Relaxed surfaces of RuH6Na4 (P4/mnc)

Miller indices refer to the conventional cell with roughly a = 6.5 Å, c = 6.8 Å. A slab's termination, or an adsorbate's site, needn't be the most stable one. Unless it was free, the lattice is the bulk crystal's, which may come from another functional.

A (001) slab (24 H, 16 Na and 4 Ru atoms), relaxed in r2SCAN with the first 16 atoms held:
44
Lattice="6.5597 0 0 0 6.5597 0 0 0 28.4542" pbc="T T F"
Ru 0 0 12.532
H 4.859 0.362 12.532
H 0.362 1.701 12.532
H 6.198 4.859 12.532
H 1.701 6.198 12.532
Na 1.997 1.283 14.227
Na 5.277 1.997 14.227
H 3.28 3.28 14.192
Na 1.283 4.563 14.227
Na 4.563 5.277 14.227
H 0 0 14.262
H 3.642 1.579 15.923
H 1.579 2.918 15.923
Ru 3.28 3.28 15.923
H 4.981 3.642 15.923
H 2.918 4.981 15.923
H 3.683 3.797 7.457
Na 5.996 3.082 7.863
Na 3.539 6.122 7.908
H 1.677 2.941 8.804
H 3.887 1.717 8.852
Ru 3.363 3.385 9.127
H 2.826 4.978 9.502
H 4.973 3.813 9.573
Na 1.857 1.238 10.584
Na 1.08 4.475 10.723
H 3.094 3.093 10.807
H 6.487 6.537 10.798
Na 5.104 1.906 10.899
Na 4.373 5.2 11.13
Na 1.093 4.64 17.324
H 6.374 0.187 17.647
Na 1.824 1.373 17.556
H 3.207 3.303 17.656
Na 4.36 5.365 17.731
Na 5.137 2.042 17.87
H 1.693 6.026 18.881
H 6.105 4.861 18.953
Ru 0.083 6.454 19.328
H 0.607 1.562 19.602
H 4.957 0.339 19.651
Na 0.259 3.717 20.546
Na 2.716 0.198 20.591
H 0.404 6.042 20.997

A (101) slab (36 H, 24 Na and 6 Ru atoms), relaxed in r2SCAN with the first 26 atoms held:
66
Lattice="6.5597 0 0 0 9.4354 0 0 0 28.4519" pbc="T T F"
Na 5.277 0.484 11.612
Na 4.563 5.202 11.612
Na 1.283 4.705 12.125
Na 1.997 9.423 12.125
H 0.362 1.497 13.003
H 3.28 3.789 13.023
H 2.918 6.215 13.003
H 0 8.506 13.023
H 4.859 0.566 13.966
Na 5.277 2.922 13.969
H 4.981 5.284 13.966
Na 4.563 7.64 13.969
Ru 0 0.315 14.226
Ru 3.28 5.032 14.226
H 1.701 0.063 14.486
Na 1.997 2.425 14.483
H 1.579 4.781 14.486
Na 1.283 7.143 14.483
H 0 1.559 15.429
H 3.642 3.85 15.449
H 3.28 6.276 15.429
H 6.198 8.568 15.449
Na 4.563 0.642 16.327
Na 5.277 5.359 16.327
Na 1.283 0.145 16.84
Na 1.997 4.863 16.84
Na 1.09 0.086 7.756
Na 2.19 4.804 7.756
H 2.931 1.392 8.302
H 0.25 3.622 8.309
H 0.349 6.11 8.302
H 3.029 8.34 8.309
Na 4.836 2.591 9.029
Na 5.004 7.309 9.029
H 4.967 0.24 9.108
H 4.872 4.957 9.108
Ru 3.258 0.162 9.503
Ru 0.022 4.88 9.503
H 1.574 0.083 9.922
H 1.706 4.8 9.922
Na 1.541 2.446 9.954
Na 1.739 7.163 9.954
H 3.456 1.413 10.675
H 6.215 3.68 10.706
H 6.383 6.131 10.675
H 3.624 8.398 10.706
H 2.935 1.667 17.746
H 0.344 6.384 17.746
H 0.176 3.934 17.776
H 3.104 8.652 17.776
H 4.986 0.547 18.53
Na 4.821 2.901 18.498
H 4.854 5.264 18.53
Na 5.019 7.619 18.498
Ru 3.301 0.467 18.949
Ru 6.538 5.185 18.949
H 1.593 0.39 19.343
H 1.687 5.108 19.343
Na 1.556 2.756 19.422
Na 1.724 7.474 19.422
H 3.53 1.725 20.142
H 6.211 3.955 20.15
H 6.309 6.443 20.142
H 3.629 8.673 20.15
Na 5.47 0.543 20.696
Na 4.369 5.261 20.696

A (110) slab (36 H, 24 Na and 6 Ru atoms), relaxed in r2SCAN with the first 26 atoms held:
66
Lattice="6.7822 0 0 0 9.2767 0 0 0 28.7351" pbc="T T F"
Na 1.696 5.143 12.048
Na 5.087 5.143 12.048
Na 1.696 8.772 12.048
Na 5.087 8.772 12.048
H 0 0.947 12.909
H 3.391 3.692 12.909
H 3.391 6.097 13.421
H 0 7.818 13.421
Na 1.696 2.319 13.863
Na 5.087 2.319 13.863
Ru 0 0 14.368
H 1.73 0 14.368
H 5.052 0 14.368
H 1.661 4.638 14.368
Ru 3.391 4.638 14.368
H 5.122 4.638 14.368
Na 1.696 6.958 14.873
Na 5.087 6.958 14.873
H 0 1.459 15.314
H 3.391 3.18 15.314
H 3.391 5.585 15.826
H 0 8.33 15.826
Na 1.696 0.505 16.687
Na 5.087 0.505 16.687
Na 1.696 4.133 16.687
Na 5.087 4.133 16.687
Na 5.832 0.817 8.106
Na 4.341 3.821 8.106
H 6.524 5.49 8.226
H 3.649 8.425 8.226
H 3.674 1.542 8.768
H 6.499 3.097 8.768
Na 1.696 6.958 9.04
Na 5.087 6.958 9.251
H 1.77 0.037 9.453
H 1.621 4.602 9.453
Ru 3.499 0.04 9.694
Ru 6.674 4.598 9.694
Na 1.696 2.319 9.838
H 4.963 4.662 9.953
H 5.21 9.253 9.953
Na 5.087 2.319 10.648
H 0.05 6.071 10.594
H 3.341 7.844 10.594
H 3.289 0.961 11.17
H 0.102 3.677 11.17
H 6.68 5.6 17.565
H 3.493 8.316 17.565
H 3.441 1.432 18.141
H 6.732 3.206 18.141
Na 1.696 6.958 18.088
H 1.572 0.023 18.783
H 1.819 4.615 18.783
Na 5.087 6.958 18.897
Ru 0.108 4.679 19.041
Ru 3.283 9.237 19.041
H 5.161 4.675 19.282
H 5.012 9.24 19.282
Na 1.696 2.319 19.484
Na 5.087 2.319 19.695
H 0.283 6.18 19.967
H 3.108 7.735 19.967
H 3.133 0.852 20.51
H 0.258 3.787 20.51
Na 2.441 5.455 20.629
Na 0.95 8.46 20.629

A (212) slab (60 H, 40 Na and 10 Ru atoms), relaxed in r2SCAN with the first 46 atoms held:
110
Lattice="9.4354 0 0 -4.5604 13.9409 0 0 0 27.2089" pbc="T T F"
Na 4.705 1.272 11.436
Na -2.292 8.242 11.436
H 4.781 7.965 11.54
H 0.063 7.85 11.581
Na -0.012 0.6 11.678
Na 2.425 7.57 11.678
H 8.506 2.783 11.847
H -0.868 10.117 11.789
Ru 5.032 6.276 11.87
H 1.559 9.769 11.893
H 1.497 2.435 11.951
Na 7.64 4.982 12.062
Na 0.642 11.952 12.062
H 5.284 4.587 12.2
H 0.566 4.702 12.159
Na 2.922 4.31 12.304
Na 5.359 11.28 12.304
H 6.215 0.03 12.816
Ru 0.315 3.189 12.979
H 6.276 6.683 13.002
H -0.772 13.637 12.957
H 3.85 6.349 13.143
Na 7.143 2.069 13.655
Na 0.145 9.04 13.655
H 0.063 1.677 13.8
H 4.781 1.792 13.758
Na 2.425 1.397 13.896
Na 4.863 8.367 13.896
H -0.868 3.944 14.008
Ru 5.032 0.103 14.089
H 1.559 3.596 14.111
H 3.946 10.55 14.066
H -3.063 10.203 14.17
Na 0.642 5.779 14.281
Na 3.079 12.75 14.281
H 0.724 12.355 14.419
H -3.994 12.47 14.378
Na 5.359 5.107 14.523
Na -1.639 12.078 14.523
H 1.655 7.798 15.034
H 6.276 0.51 15.221
H -0.772 7.464 15.175
Ru 5.19 10.957 15.198
H 3.85 0.176 15.362
Na 0.145 2.866 15.873
Na 2.583 9.837 15.873
H 3.937 0.858 7.119
H 5.403 0.72 7.807
Na -2.582 13.749 7.79
H 2.733 2.057 7.953
H -3.381 11.903 8.385
H 3.832 12.127 8.415
Ru 4.274 1.688 8.471
Na 7.306 0.107 8.866
H 0.163 0.205 9.212
Na 0.112 7.107 9.31
H 3.795 0.496 9.373
H 5.674 1.948 9.399
Na 4.612 8.561 9.533
H -0.971 8.999 9.642
Ru 5.007 12.429 9.631
H 3.699 2.744 9.677
H 1.606 8.743 9.742
Na -1.79 11.153 9.743
Na 5.163 4.354 9.813
Na 2.591 10.888 9.805
Na 1.521 2.069 9.853
H 0.434 10.905 10.013
H 5.018 10.736 10.072
H 6.239 6.227 10.593
H 3.766 5.911 10.737
Ru 0.308 9.372 10.784
H 3.745 12.709 10.813
H -3.172 12.767 10.79
H 4.929 9.469 16.049
Na 4.887 2.18 16.119
H 0.26 9.502 16.11
H 3.962 11.749 16.116
Na -2.119 9.208 16.174
H 3.953 4.276 16.262
Ru 0.477 7.794 16.337
H -3.012 11.428 16.33
H 6.378 4.061 16.357
Na 3.039 6.427 16.416
Na -4.005 13.712 16.358
H 0.661 6.085 16.457
Na -1.794 5.982 16.592
H 5.331 6.325 16.58
Na 0.846 12.917 16.744
H 1.665 1.557 17.259
H 8.549 1.418 17.385
Ru 5.173 4.767 17.369
H 1.751 8.053 17.48
H -0.676 7.812 17.642
Na 4.864 11.318 18.056
H 5.079 3.243 18.163
H 0.357 3.412 18.22
Na 2.843 3.273 18.364
H 3.851 5.345 18.386
Ru 0.429 1.678 18.5
Na 7.351 3.151 18.52
H 6.445 5.214 18.49
Na 0.567 9.762 18.496
Na 0.711 5.765 18.565
H -4.11 13.856 18.719
Na 5.222 6.971 18.976
Na 2.61 0.075 19.34
Na 7.758 0.018 19.508
H 1.586 1.984 19.73
H 8.784 1.925 19.804

A (112) slab (48 H, 32 Na and 8 Ru atoms), relaxed in r2SCAN with the first 32 atoms held:
88
Lattice="9.2767 0 0 0 11.4916 0 0 0 25.8264" pbc="T T F"
H 6.097 1.023 10.986
H 3.18 6.768 10.986
Ru 4.638 0.258 11.544
Na 5.143 3.131 11.544
Na 8.772 3.131 11.544
Ru 4.638 6.004 11.544
Na 0.505 8.877 11.544
Na 4.133 8.877 11.544
H 6.097 5.24 12.103
H 3.18 10.986 12.103
H 3.692 4.827 12.405
H 5.585 10.572 12.405
Na 2.319 1.667 12.615
Na 6.958 7.413 12.615
H 0 1.238 12.885
H 4.638 1.28 12.941
H 0 6.984 12.885
H 4.638 7.025 12.941
Na 6.958 0.851 13.211
Na 2.319 6.597 13.211
H 0.947 3.437 13.421
H 8.33 9.183 13.421
H 7.818 3.024 13.723
H 1.459 8.77 13.723
Ru 0 2.26 14.282
Na 5.143 5.133 14.282
Na 8.772 5.133 14.282
Ru 0 8.006 14.282
Na 0.505 10.878 14.282
Na 4.133 10.878 14.282
H 1.459 1.495 14.841
H 7.818 7.241 14.841
Na 9.043 3.976 6.136
Na 0.234 9.722 6.136
H 8.192 2.576 7.663
H 1.085 8.322 7.663
H 7.819 4.91 7.876
H 1.458 10.655 7.876
H 0.972 4.487 8.006
H 8.304 10.233 8.006
Na 0.108 0.933 8.462
Na 9.169 6.679 8.462
Ru 8.834 3.804 8.764
Ru 0.443 9.55 8.764
Na 6.205 1.875 8.994
Na 3.072 7.62 8.994
H 0.634 2.758 9.611
H 8.643 8.504 9.611
H 7.518 3.388 9.762
Na 6.714 5.478 9.769
H 1.759 9.134 9.762
Na 2.563 11.224 9.769
H 9.127 4.949 9.984
H 0.15 10.695 9.984
Na 2.272 4.469 10.168
H 4.577 4.95 10.152
Na 7.005 10.214 10.168
H 4.7 10.695 10.152
H 3.717 1.47 10.689
H 5.56 7.216 10.689
H 8.355 1.048 15.137
H 0.921 6.794 15.137
H 0.061 3.314 15.674
Na 2.367 3.795 15.659
H 9.215 9.06 15.674
Na 6.91 9.541 15.659
H 4.788 3.315 15.843
H 4.489 9.06 15.843
Na 7.201 2.785 16.058
H 6.397 4.876 16.064
Na 2.075 8.531 16.058
H 2.879 10.622 16.064
H 4.004 5.506 16.215
H 5.273 11.252 16.215
Na 1.567 0.644 16.832
Na 7.71 6.389 16.832
Ru 5.081 4.46 17.063
Ru 4.196 10.206 17.063
Na 4.747 1.585 17.365
Na 4.53 7.331 17.365
H 3.666 3.777 17.821
H 5.611 9.523 17.821
H 6.096 3.354 17.951
H 3.18 9.1 17.951
H 5.723 5.688 18.164
H 3.553 11.434 18.164
Na 4.872 4.288 19.691
Na 4.404 10.034 19.691
